Relaxed structures from a DFT study of Si on N's site in YAl3N4 (Cm)

They can include metastable forms and reference structures, such as a clean host or a free molecule. Learned potentials proposed many of the starting structures, and made any amorphous part.

A periodic cell (Al27N35SiY9, charge +3), relaxed in DD-RSH-CAM:
72
Lattice="0 -9.8123 0 9.1326 0 5.0285 -8.6343 -4.9061 5.0669" pbc="T T T"
Y 0.088 -9.814 0.076
N 0.099 -8.16 1.375
N 0.169 -4.905 1.384
N 0.093 -1.657 1.372
N 2.815 -6.581 1.551
N 2.815 -3.228 1.556
Al 1.843 -4.909 2.158
Al 1.62 -7.893 2.311
Al 1.607 -1.939 2.307
Al -1.363 -8.171 2.533
Al -1.345 -4.907 2.468
Al -1.365 -1.643 2.534
Al 5.381 -9.81 2.994
N 4.765 -4.906 3.418
N -1.246 -9.812 3.491
N -1.274 -6.511 3.502
N -1.274 -3.304 3.503
N 4.908 -8.123 3.587
N 4.905 -1.686 3.586
N -4.641 -6.567 3.813
N -4.645 -3.243 3.814
Al -5.604 -4.91 3.909
N -4.62 -9.81 3.952
N 1.266 -4.905 4.011
N 1.189 -11.494 4.076
N 1.189 -8.127 4.081
Al -5.514 -11.443 4.357
Al -5.512 -8.178 4.354
Al 0.337 -9.81 4.533
Al 0.325 -6.504 4.539
Al 6.366 -4.905 4.46
Al 0.324 -3.308 4.541
Al 6.441 -8.029 4.606
Al 6.439 -1.78 4.606
Y 3.23 -8.207 4.968
Y 3.245 -4.909 5.011
Y 3.228 -1.612 4.969
Y -8.562 -11.417 5.071
Y -2.726 -9.812 5.102
Y -8.565 -8.21 5.064
Y -2.816 -6.481 5.065
Y -2.819 -3.326 5.066
N 3.375 -9.817 6.346
N 3.385 -6.578 6.316
Si -5.466 -4.884 6.34
N -3.777 -4.906 6.311
N 3.385 -3.242 6.317
N -2.575 -11.519 6.379
N -2.577 -8.103 6.378
N 0.067 -9.812 6.519
N 6.092 -8.185 6.519
N 0.082 -6.568 6.496
N 6.041 -4.906 6.457
N 0.083 -3.242 6.497
N 6.095 -1.628 6.523
Al 5.112 -6.574 7.032
Al 5.112 -3.24 7.033
Al -0.876 -11.439 7.143
Al 5.081 -9.812 7.106
Al -0.877 -8.183 7.141
Al 1.884 -12.952 7.357
Al 1.872 -9.815 7.437
Al 1.883 -6.677 7.354
Al -0.15 -4.905 7.359
Al -3.978 -11.472 7.568
Al -3.978 -8.152 7.568
N 1.716 -4.908 8.173
N 1.996 -11.431 8.439
N 1.998 -8.197 8.437
N -1.419 -4.905 8.868
N -1.329 -11.4 9.024
N -1.333 -8.221 9.021

A periodic cell (Al27N35SiY9, charge +2, net moment 1 μB), relaxed in DD-RSH-CAM:
72
Lattice="0 -9.8123 0 9.1326 0 5.0285 -8.6343 -4.9061 5.0669" pbc="T T T"
Y 0.142 -9.813 0.095
N 0.091 -8.146 1.37
N 0.149 -4.91 1.381
N 0.088 -1.672 1.369
Al 1.843 -4.907 2.137
Al 1.687 -7.927 2.244
Al 1.685 -1.89 2.242
Al -1.357 -8.162 2.526
Al -1.354 -4.908 2.473
Al -1.357 -1.652 2.528
Al 5.385 -9.813 2.973
N 4.771 -4.908 3.429
N -1.242 -9.812 3.476
N -1.291 -6.509 3.509
N -1.293 -3.306 3.51
N 4.92 -8.117 3.578
N 4.922 -1.697 3.578
N -4.652 -6.568 3.814
N -4.652 -3.242 3.814
N -4.614 -9.811 3.943
N 1.191 -8.123 4.042
Al -5.599 -4.907 3.999
N 1.261 -4.907 4.003
N 1.188 -1.692 4.039
Al -5.513 -11.437 4.39
Al -5.512 -8.187 4.391
Al 0.348 -9.813 4.501
Al 0.327 -6.512 4.518
Al 6.369 -4.907 4.463
Al 0.326 -3.304 4.517
Al 6.454 -8.039 4.598
Al 6.454 -1.777 4.6
Y 3.223 -8.208 4.931
Y 3.22 -1.615 4.93
Y 3.234 -4.909 5.005
Y -8.559 -11.424 5.069
Y -2.718 -9.814 5.086
Y -8.559 -8.209 5.069
Y -2.837 -6.486 5.081
Y -2.838 -3.331 5.083
N 3.377 -9.818 6.32
N 3.386 -6.591 6.291
N -3.801 -4.91 6.303
N 3.385 -3.231 6.293
N -2.57 -11.51 6.377
N -2.571 -8.118 6.376
Si -5.541 -4.905 6.446
N 0.078 -9.814 6.509
N 6.089 -8.185 6.514
N 0.097 -6.571 6.495
N 6.034 -4.907 6.46
N 0.098 -3.246 6.494
N 6.093 -1.63 6.518
N -5.821 -11.417 6.592
N -5.821 -8.208 6.591
Al 5.1 -6.578 7.035
Al 5.1 -3.237 7.035
Al -0.866 -11.445 7.135
Al 5.077 -9.814 7.1
Al -0.867 -8.183 7.135
Al 1.906 -12.952 7.362
Al 1.886 -9.814 7.428
Al 1.907 -6.675 7.359
Al -0.129 -4.908 7.369
Al -3.985 -11.459 7.553
Al -3.984 -8.168 7.554
N 1.741 -4.908 8.171
N 2.007 -11.425 8.439
N 2.008 -8.202 8.438
N -1.401 -4.909 8.872
N -1.323 -11.399 9.019
N -1.322 -8.227 9.019

A periodic cell (Al27N35SiY9, charge +1), relaxed in DD-RSH-CAM:
72
Lattice="0 -9.8123 0 9.1326 0 5.0285 -8.6343 -4.9061 5.0669" pbc="T T T"
Y 0.243 -9.814 0.146
N 0.059 -8.121 1.382
N 0.127 -4.908 1.392
N 0.059 -1.696 1.38
Al 1.837 -4.905 2.133
Al 1.729 -7.934 2.199
Al 1.728 -1.876 2.199
Al -1.368 -8.154 2.536
Al -1.37 -4.907 2.484
Al -1.366 -1.66 2.537
N 4.771 -4.908 3.445
N -1.251 -9.812 3.479
N -1.312 -6.5 3.529
N -1.313 -3.313 3.529
N 4.938 -8.115 3.583
N 4.94 -1.7 3.584
N -4.665 -6.569 3.811
N -4.663 -3.235 3.81
N -4.617 -9.809 3.934
N 1.174 -8.111 4.029
N 1.248 -4.905 4.008
N 1.17 -1.699 4.028
Al -5.588 -4.903 4.061
Al -5.519 -11.429 4.415
Al -5.519 -8.191 4.414
Al 0.348 -9.811 4.488
Al 0.317 -6.513 4.52
Al 6.366 -4.906 4.474
Al 0.317 -3.299 4.519
Al 6.468 -8.05 4.61
Al 6.47 -1.763 4.611
Y 3.211 -8.21 4.9
Y 3.209 -1.607 4.897
Y 3.221 -4.907 5.006
Y -2.867 -13.126 5.1
Y -8.56 -11.417 5.075
Y -2.724 -9.814 5.084
Y -8.56 -8.213 5.074
Y -2.867 -6.499 5.099
N 3.366 -9.816 6.302
N 3.379 -6.601 6.275
N -3.799 -4.907 6.297
N 3.379 -3.215 6.276
N -2.571 -11.494 6.39
N -2.571 -8.133 6.389
N 0.079 -9.811 6.513
N 6.079 -8.182 6.525
N 0.098 -6.566 6.511
Si -5.594 -4.905 6.524
N 6.019 -4.905 6.466
N 0.098 -3.245 6.511
N 6.083 -1.628 6.527
N -5.824 -11.364 6.582
N -5.823 -8.259 6.582
Al 5.084 -6.581 7.036
Al 5.085 -3.229 7.036
Al -0.865 -11.442 7.144
Al 5.064 -9.812 7.093
Al -0.865 -8.182 7.143
Al 1.916 -12.951 7.367
Al 1.887 -9.813 7.425
Al 1.916 -6.674 7.367
Al -0.122 -4.906 7.401
Al -3.993 -11.452 7.557
Al -3.993 -8.175 7.557
Al -3.253 -4.907 8.026
N 1.755 -4.907 8.169
N 2.011 -11.421 8.441
N 2.011 -8.205 8.44
N -1.389 -4.907 8.896
N -1.324 -11.395 9.028
N -1.323 -8.228 9.028

A periodic cell (Al27N35SiY9, charge -1), relaxed in DD-RSH-CAM:
72
Lattice="0 -9.8123 0 9.1326 0 5.0285 -8.6343 -4.9061 5.0669" pbc="T T T"
N 0.001 -8.092 1.349
N -0.002 -1.724 1.345
N 0.089 -4.908 1.395
Al 1.803 -4.905 2.126
Al 1.664 -7.955 2.166
Al 1.662 -1.856 2.166
Al -1.407 -8.155 2.507
Al -1.392 -4.909 2.509
Al -1.406 -1.662 2.507
N -1.251 -9.814 3.453
N 4.924 -8.134 3.529
N -1.334 -6.53 3.539
N 4.739 -4.909 3.452
N -1.333 -3.288 3.539
N 4.925 -1.684 3.53
N -4.651 -6.583 3.791
N -4.649 -3.219 3.79
N -4.643 -9.808 3.924
N 1.167 -8.111 4.013
N 1.212 -4.904 4.002
N 1.163 -1.698 4.013
Al -5.52 -4.903 4.088
Al -5.531 -11.442 4.405
Al -5.531 -8.176 4.405
Al 0.346 -9.811 4.468
Al 6.346 -4.906 4.466
Al 6.471 -8.153 4.563
Al 0.295 -6.521 4.553
Al 0.295 -3.289 4.553
Al 6.472 -1.659 4.564
Y 3.211 -8.213 4.882
Y 3.21 -1.6 4.88
Y -8.598 -11.402 5.047
Y -2.737 -9.813 5.049
Y -8.597 -8.227 5.045
Y 3.184 -4.907 5.009
Y -2.868 -13.156 5.139
Y -2.867 -6.47 5.14
Y -8.382 -4.908 5.168
N 3.341 -9.814 6.289
N 3.361 -6.607 6.259
N 3.361 -3.206 6.259
N -2.574 -11.457 6.379
N -2.575 -8.169 6.379
N -2.266 -4.907 6.449
N 0.146 -13.035 6.541
N 0.081 -9.811 6.499
N 6.037 -8.192 6.512
N 0.146 -6.589 6.54
Si -5.667 -4.905 6.502
N 6.007 -4.905 6.465
N 6.037 -1.618 6.512
N -5.852 -11.368 6.58
N -5.852 -8.254 6.58
Al 5.065 -6.59 7.026
Al 5.065 -3.22 7.026
Al -0.863 -11.449 7.132
Al 5.037 -9.811 7.079
Al -0.863 -8.175 7.131
Al -0.636 -4.906 7.218
Al 1.877 -9.814 7.426
Al 1.894 -6.604 7.397
Al 1.894 -3.212 7.397
Al -3.999 -11.45 7.552
Al -3.998 -8.179 7.552
Al -3.537 -4.909 7.747
N 1.939 -4.908 8.257
N 2.005 -11.43 8.439
N 2.006 -8.197 8.438
N -1.362 -11.409 9.014
N -1.362 -8.214 9.014
N -1.279 -4.906 9.097

A periodic cell (Al27N35SiY9, net moment 1 μB), relaxed in DD-RSH-CAM:
72
Lattice="0 -9.8123 0 9.1326 0 5.0285 -8.6343 -4.9061 5.0669" pbc="T T T"
N 0.011 -8.114 1.341
N 0.009 -1.699 1.336
N 0.108 -4.907 1.386
Al 1.804 -4.906 2.137
Al 1.604 -7.939 2.217
Al 1.6 -1.878 2.214
Al -1.41 -8.165 2.503
Al -1.379 -4.91 2.5
Al -1.409 -1.652 2.502
N 4.736 -4.909 3.443
N -1.251 -9.815 3.458
N 4.911 -8.139 3.524
N -1.315 -6.535 3.521
N -1.313 -3.282 3.52
N 4.909 -1.677 3.522
N -4.651 -6.582 3.794
N -4.65 -3.23 3.797
N -4.648 -9.812 3.93
N 1.171 -11.499 4.025
N 1.171 -8.123 4.028
Al -5.523 -4.909 4.044
N 1.218 -4.905 4.001
Al -5.531 -11.45 4.377
Al -5.531 -8.175 4.375
Al 0.336 -9.811 4.492
Al 6.344 -4.907 4.464
Al 6.456 -8.14 4.565
Al 0.3 -6.52 4.557
Al 0.3 -3.292 4.556
Al 6.454 -1.674 4.564
Y 3.218 -8.213 4.902
Y 3.219 -1.607 4.904
Y 3.192 -4.91 5.012
Y -2.741 -9.815 5.056
Y -2.848 -6.473 5.12
Y -8.438 -4.905 5.119
Y -2.847 -3.342 5.12
N 3.344 -9.816 6.301
N 3.366 -6.603 6.269
N 3.367 -3.217 6.272
N -2.573 -11.465 6.378
N -2.574 -8.164 6.377
N -2.253 -4.907 6.422
N 0.077 -9.813 6.503
N 6.038 -8.194 6.509
N 0.147 -6.592 6.532
Si -5.603 -4.903 6.479
N 6.015 -4.907 6.465
N 0.148 -3.222 6.532
N 6.037 -1.622 6.51
N -5.852 -11.425 6.596
N -5.852 -8.198 6.597
Al 5.073 -6.588 7.026
Al 5.073 -3.228 7.027
Al -0.864 -11.45 7.131
Al 5.04 -9.813 7.083
Al -0.865 -8.176 7.13
Al -0.627 -4.907 7.188
Al 1.871 -9.816 7.425
Al 1.887 -6.609 7.388
Al 1.887 -3.213 7.39
Al -3.985 -11.457 7.558
Al -3.986 -8.173 7.558
Al -3.449 -4.907 7.778
N 1.927 -4.912 8.252
N 1.998 -11.435 8.435
N 1.999 -8.198 8.436
N -1.365 -11.411 9.014
N -1.367 -8.213 9.013
N -1.327 -4.907 9.067
Y 0.535 -11.407 10.071
Y 0.533 -8.223 10.069

A periodic cell (Al27N35SiY9, charge +1, net moment 2 μB), relaxed in DD-RSH-CAM:
72
Lattice="0 -9.8123 0 9.1326 0 5.0285 -8.6343 -4.9061 5.0669" pbc="T T T"
N 0.042 -8.145 1.324
N 0.044 -1.665 1.324
N 0.121 -4.903 1.382
Al 1.813 -4.905 2.135
Al 1.605 -7.905 2.237
Al 1.604 -1.911 2.236
Al -1.388 -8.169 2.5
Al -1.373 -4.908 2.486
Al -1.389 -1.645 2.5
N 4.735 -4.907 3.439
N -1.248 -9.813 3.454
N 4.885 -8.14 3.508
N -1.296 -6.535 3.501
N -1.294 -3.278 3.501
N 4.884 -1.673 3.506
N -4.651 -6.578 3.808
N -4.653 -3.233 3.812
N -4.641 -9.811 3.933
N 1.171 -11.499 4.032
N 1.169 -8.118 4.034
N 1.227 -4.903 3.997
Al -5.512 -4.91 4.051
Al -5.531 -11.443 4.383
Al -5.53 -8.18 4.378
Al 0.336 -9.809 4.495
Al 0.308 -6.514 4.549
Al 6.341 -4.905 4.465
Al 0.31 -3.294 4.549
Al 6.415 -8.073 4.594
Al 6.416 -1.737 4.593
Y 3.208 -8.21 4.918
Y 3.21 -1.607 4.92
Y -8.59 -11.403 5.046
Y -8.592 -8.217 5.043
Y 3.196 -4.91 5.011
Y -2.828 -13.128 5.088
Y -2.735 -9.814 5.061
Y -2.829 -6.499 5.089
Y -8.575 -4.906 5.055
N 3.349 -9.815 6.308
N 3.362 -6.594 6.284
N 3.363 -3.226 6.286
N -2.572 -11.466 6.38
N -2.573 -8.162 6.38
N -2.315 -4.907 6.389
N 0.078 -9.812 6.505
N 6.043 -8.183 6.512
N 0.138 -6.578 6.529
Si -5.633 -4.897 6.519
N 6.014 -4.906 6.466
N 0.14 -3.234 6.53
N 6.042 -1.631 6.513
N -5.852 -11.422 6.587
N -5.851 -8.198 6.591
Al 5.069 -6.577 7.035
Al 5.069 -3.237 7.037
Al -0.867 -11.446 7.132
Al 5.042 -9.812 7.089
Al -0.868 -8.178 7.131
Al -0.643 -4.906 7.109
Al 1.872 -9.817 7.43
Al 1.886 -6.605 7.403
Al 1.887 -3.216 7.405
Al -3.995 -11.45 7.545
Al -3.997 -8.178 7.544
Al -3.2 -4.906 7.945
N 1.916 -4.911 8.304
N 1.997 -11.435 8.438
N 1.997 -8.198 8.437
N -1.366 -11.409 9.022
N -1.368 -8.213 9.021
N -1.457 -4.905 9.012

A periodic cell (Al27N35SiY9, charge +3), relaxed in DD-RSH-CAM:
72
Lattice="0 -9.8123 0 9.1326 0 5.0285 -8.6343 -4.9061 5.0669" pbc="T T T"
Y 0.037 -9.813 0.097
N 0.096 -8.143 1.364
N 0.153 -4.908 1.385
N 0.095 -1.672 1.362
Al 1.849 -4.905 2.133
Al 1.679 -7.877 2.225
Al 1.679 -1.933 2.223
Al -1.352 -8.159 2.529
Al -1.345 -4.907 2.477
Al -1.351 -1.654 2.531
Al 5.396 -9.813 3.007
N 4.757 -4.907 3.434
N -1.231 -9.812 3.466
N -1.284 -6.512 3.514
N -1.286 -3.301 3.515
N 4.883 -8.123 3.583
N 4.884 -1.692 3.585
N -4.664 -6.552 3.845
Al -5.588 -4.905 3.823
N -4.667 -3.256 3.844
N -4.609 -9.81 3.954
N 1.225 -8.128 4.02
N 1.264 -4.905 4
N 1.222 -1.68 4.017
Al -5.52 -11.426 4.413
Al -5.518 -8.195 4.412
Al 0.36 -9.811 4.49
Al 0.338 -6.513 4.513
Al 6.354 -4.906 4.463
Al 0.337 -3.299 4.513
Al 6.42 -8.015 4.604
Al 6.421 -1.798 4.607
Y 3.226 -8.188 4.986
Y 3.23 -4.907 5.016
Y 3.223 -1.629 4.983
Y -2.834 -13.127 5.09
Y -8.58 -11.411 5.065
Y -2.705 -9.812 5.085
Y -8.58 -8.217 5.064
Y -2.83 -6.498 5.089
N 3.375 -9.816 6.342
N 3.379 -6.557 6.347
N -3.767 -4.908 6.336
N 3.379 -3.258 6.347
N -2.575 -11.508 6.382
N -2.576 -8.118 6.382
Si -5.458 -4.907 6.434
N 0.079 -9.811 6.502
N 6.086 -8.18 6.521
N 0.099 -6.568 6.497
N 6.034 -4.906 6.477
N 0.102 -3.243 6.495
N 6.09 -1.632 6.525
N -5.818 -11.411 6.577
N -5.819 -8.212 6.577
Al 5.111 -6.576 7.048
Al 5.112 -3.236 7.048
Al -0.872 -11.437 7.137
Al 5.075 -9.812 7.115
Al -0.873 -8.187 7.137
Al 1.879 -12.938 7.384
Al 1.879 -9.813 7.443
Al 1.878 -6.687 7.383
Al -0.149 -4.906 7.359
Al -3.994 -11.455 7.555
Al -3.995 -8.172 7.555
N 1.72 -4.906 8.228
N 2.002 -11.418 8.453
N 2.004 -8.207 8.453
N -1.43 -4.906 8.864
N -1.345 -11.398 9.017
N -1.344 -8.226 9.017
